Relaxed surfaces of Ba4Nb2O9 (P63/m)

Miller indices refer to the conventional cell with roughly a = 6.1 Å, c = 16.6 Å. A slab's termination, or an adsorbate's site, needn't be the most stable one. Unless it was free, the lattice is the bulk crystal's, which may come from another functional.

A (10-14) slab (32 Ba, 16 Nb and 72 O atoms), relaxed in r2SCAN with the first 48 atoms held:
120
Lattice="6.0893 0 0 0 26.8097 0 0 0 28.6453" pbc="T T F"
O 0.411 9.85 12.014
Ba 0 16.705 12.021
O 1.627 3.935 12.077
Ba 3.045 10.21 12.285
O 3.456 16.883 12.435
O 2.751 12.945 12.555
Nb 3.045 23.86 12.597
Ba 3.045 6.064 12.695
Ba 0 12.766 12.695
Ba 3.045 19.469 12.695
Ba 0 26.171 12.695
Nb 3.045 15.077 12.793
O 3.339 25.992 12.836
O 2.634 22.054 12.955
Ba 3.045 1.917 13.106
O 4.462 8.192 13.314
O 5.678 2.278 13.377
Ba 0 22.232 13.37
Nb 0 9.072 13.682
O 1.417 15.225 13.736
O 1.216 7.632 13.753
O 1.572 24.386 14.095
O 4.911 10.802 14.236
O 4.261 14.665 14.175
O 4.223 23.986 14.41
O 1.472 10.402 14.55
O 4.873 20.123 14.47
O 1.828 0.346 14.892
O 1.627 19.562 14.91
Nb 3.045 25.716 14.963
O 3.456 5.701 15.268
Ba 3.045 12.556 15.276
O 4.672 26.596 15.332
Ba 0 6.061 15.54
O 0.411 12.734 15.69
O 5.795 8.796 15.81
Nb 0 19.711 15.852
Ba 0 1.915 15.95
Ba 3.045 8.617 15.95
Nb 0 10.928 16.048
Ba 0 15.319 15.95
Ba 3.045 22.022 15.95
O 0.294 21.843 16.09
O 5.678 17.905 16.21
Ba 0 24.578 16.361
O 1.417 4.043 16.569
Ba 3.045 18.083 16.625
O 2.634 24.938 16.632
O 2.104 8.726 7.946
O 4.574 1.273 8.2
O 1.517 0.952 8.381
O 1.561 18.745 8.417
Ba 2.775 20.76 8.477
O 2.701 5.776 8.822
O 3.404 14.223 8.817
Nb 3.038 7.61 9.031
O 0.27 21.013 9.027
Ba 6.04 14.355 9.132
O 4.881 7.917 9.155
Nb 6.022 1.157 9.296
Ba 2.987 3.109 9.261
Ba 0.323 9.969 9.46
O 5.755 17.148 9.495
O 0.232 3.195 9.581
Ba 3.089 16.861 9.568
Nb 0.041 19.124 9.585
Ba 6.056 23.694 9.608
Ba 0.153 5.783 9.747
O 4.199 19.358 9.87
O 5.732 26.105 9.897
O 1.419 12.372 10.016
Ba 3.031 26.482 10.051
O 4.35 11.896 10.361
Nb 3.054 13.239 10.383
O 2.245 7.971 10.663
O 4.583 1.691 10.951
O 1.832 14.986 11.014
O 1.892 24.139 11.104
O 1.213 1.323 11.2
O 4.521 14.59 11.308
O 0.79 19.119 11.273
O 4.94 4.535 11.583
Nb 0.001 3.008 11.703
O 4.691 23.633 11.653
Nb 3.044 4.97 16.943
O 4.442 11.155 16.993
O 4.194 3.443 17.063
O 4.613 20.198 17.338
O 1.832 6.655 17.446
O 2.254 15.669 17.373
O 1.153 10.649 17.541
O 1.212 19.802 17.631
O 4.55 6.287 17.694
O 0.799 0.007 17.982
Nb 6.08 21.549 18.262
O 4.784 22.892 18.285
Ba 0.014 8.306 18.594
O 1.625 22.416 18.63
O 3.402 8.683 18.748
O 4.935 15.43 18.775
Ba 2.892 2.195 18.899
Ba 3.078 11.094 19.038
O 2.813 4.783 19.064
Nb 3.003 15.664 19.06
O 3.379 17.64 19.15
Ba 6.045 17.927 19.078
Ba 2.721 24.819 19.185
Nb 3.112 6.821 19.35
Ba 0.057 4.869 19.385
O 4.253 0.061 19.49
Ba 3.094 20.433 19.514
Nb 0.007 0.368 19.614
O 2.775 13.775 19.618
O 0.343 2.202 19.823
O 5.73 20.564 19.828
Ba 0.27 14.028 20.168
O 1.484 16.043 20.228
O 1.528 7.026 20.264
O 4.56 6.705 20.445
O 0.94 26.062 20.699

A (0001) slab (16 Ba, 8 Nb and 36 O atoms), relaxed in r2SCAN with the first 22 atoms held:
60
Lattice="6.0893 0 0 0 10.547 0 0 0 32.3471" pbc="T T F"
Nb 0 3.516 13.54
Nb 3.045 8.789 13.54
Ba 3.045 1.758 13.937
Ba 0 7.031 13.937
O 5.678 1.874 14.373
O 1.627 3.981 14.373
O 4.873 4.693 14.373
O 2.634 7.147 14.373
O 4.672 9.254 14.373
O 1.828 9.966 14.373
Ba 0 0 16.174
Ba 3.045 5.273 16.174
O 4.261 0.581 17.974
O 1.417 1.293 17.974
O 3.456 3.4 17.974
O 1.216 5.854 17.974
O 4.462 6.566 17.974
O 0.411 8.673 17.974
Ba 0 3.516 18.41
Ba 3.045 8.789 18.41
Nb 3.045 1.758 18.807
Nb 0 7.031 18.807
Ba 0.055 10.491 8.212
O 2.02 10.073 9.533
O 5.711 1.771 9.671
O 1.553 4.033 9.741
O 2.61 7.225 9.714
O 4.811 9.166 9.68
O 4.789 4.58 9.792
Ba 0.035 6.847 10.099
Ba 3.045 1.916 10.198
Nb 6.074 3.488 10.533
Nb 3.097 8.787 10.523
Ba 3.055 5.274 11.915
O 0.275 5.031 12.043
O 4.235 7.778 12.019
O 1.599 8.332 11.997
O 3.364 10.329 12.03
Ba 6.08 0.006 12.138
O 1.177 2.471 12.052
O 4.614 2.951 12.071
Ba 3.054 5.267 20.209
O 2.77 0.243 20.304
O 4.52 2.323 20.276
O 1.868 2.802 20.295
O 5.77 5.492 20.317
O 1.445 7.489 20.35
O 4.899 8.042 20.328
Ba 6.079 0 20.432
Nb 3.06 1.786 21.814
Nb 6.037 7.033 21.824
Ba 6.089 3.357 22.149
Ba 3.01 8.974 22.248
O 4.345 0.693 22.555
O 1.492 1.24 22.606
O 0.435 8.595 22.633
O 3.423 3.502 22.676
O 4.323 6.654 22.667
O 1.024 5.748 22.814
Ba 2.99 5.33 24.135

A (0001) slab (32 Ba, 16 Nb and 72 O atoms), relaxed in r2SCAN with the first 62 atoms held:
120
Lattice="6.0893 0 0 0 10.547 0 0 0 48.8941" pbc="T T F"
Ba 0 0 16.174
Ba 3.045 5.273 16.174
O 4.261 0.581 17.974
O 1.417 1.293 17.974
O 3.456 3.4 17.974
O 1.216 5.854 17.974
O 4.462 6.566 17.974
O 0.411 8.673 17.974
Ba 0 3.516 18.41
Ba 3.045 8.789 18.41
Nb 3.045 1.758 18.807
Nb 0 7.031 18.807
Ba 0 0 20.31
O 2.751 0.227 20.31
O 4.517 2.269 20.31
O 1.866 2.778 20.31
Ba 3.045 5.273 20.31
O 5.795 5.501 20.31
O 1.472 7.542 20.31
O 4.911 8.051 20.31
Nb 3.045 1.758 21.814
Nb 0 7.031 21.814
Ba 0 3.516 22.211
Ba 3.045 8.789 22.211
O 4.261 0.581 22.647
O 1.417 1.293 22.647
O 3.456 3.4 22.647
O 1.216 5.854 22.647
O 4.462 6.566 22.647
O 0.411 8.673 22.647
Ba 0 0 24.447
Ba 3.045 5.273 24.447
O 5.678 1.874 26.247
O 1.627 3.981 26.247
O 4.873 4.693 26.247
O 2.634 7.147 26.247
O 4.672 9.254 26.247
O 1.828 9.966 26.247
Ba 3.045 1.758 26.683
Ba 0 7.031 26.683
Nb 0 3.516 27.08
Nb 3.045 8.789 27.08
Ba 0 0 28.584
O 1.179 2.496 28.584
O 4.617 3.005 28.584
O 0.294 5.046 28.584
Ba 3.045 5.273 28.584
O 4.223 7.769 28.584
O 1.572 8.278 28.584
O 3.339 10.32 28.584
Nb 0 3.516 30.087
Nb 3.045 8.789 30.087
Ba 3.045 1.758 30.484
Ba 0 7.031 30.484
O 5.678 1.874 30.92
O 1.627 3.981 30.92
O 4.873 4.693 30.92
O 2.634 7.147 30.92
O 4.672 9.254 30.92
O 1.828 9.966 30.92
Ba 0 0 32.721
Ba 3.045 5.273 32.721
Ba 0.073 0.029 8.209
O 2.166 10.192 9.359
O 2.594 7.323 9.496
O 4.889 9.145 9.613
O 5.729 1.774 9.808
O 1.501 4.115 9.845
O 4.728 4.526 9.939
Ba 0.061 6.815 10.051
Ba 3.049 1.987 10.262
Nb 3.118 8.829 10.367
Nb 6.072 3.491 10.681
O 1.606 8.359 11.804
O 4.231 7.803 11.909
O 3.35 10.36 11.936
Ba 3.045 5.291 11.978
Ba 6.071 0.015 12.113
O 1.176 2.471 12.138
O 0.275 5.054 12.163
O 4.633 2.99 12.265
Nb 3.021 8.795 13.383
Nb 0.046 3.554 13.693
Ba 6.073 7.109 13.879
Ba 3.077 1.688 14.016
O 2.658 7.118 14.18
O 1.705 9.867 14.229
O 4.584 9.353 14.294
O 1.762 3.905 14.394
O 5.69 1.944 14.571
O 5.095 4.806 14.627
O 4.039 0.467 34.268
O 3.443 3.329 34.323
O 1.282 1.369 34.5
O 4.55 6.468 34.6
O 1.34 5.953 34.665
O 0.387 8.702 34.714
Ba 6.057 3.585 34.878
Ba 3.061 8.711 35.015
Nb 2.999 1.719 35.202
Nb 0.024 7.026 35.511
O 4.501 2.283 36.629
O 2.769 0.219 36.731
O 1.869 2.803 36.757
Ba 3.063 5.258 36.782
Ba 0 10.529 36.917
O 5.784 5.461 36.958
O 4.903 8.017 36.985
O 1.439 7.462 37.091
Nb 3.062 1.783 38.214
Nb 6.016 6.991 38.527
Ba 6.085 3.287 38.632
Ba 2.984 9.006 38.843
O 4.406 0.748 38.955
O 1.544 1.159 39.049
O 3.405 3.5 39.086
O 4.245 6.675 39.282
O 0.45 8.498 39.398
O 0.879 5.628 39.535
Ba 2.971 5.244 40.685
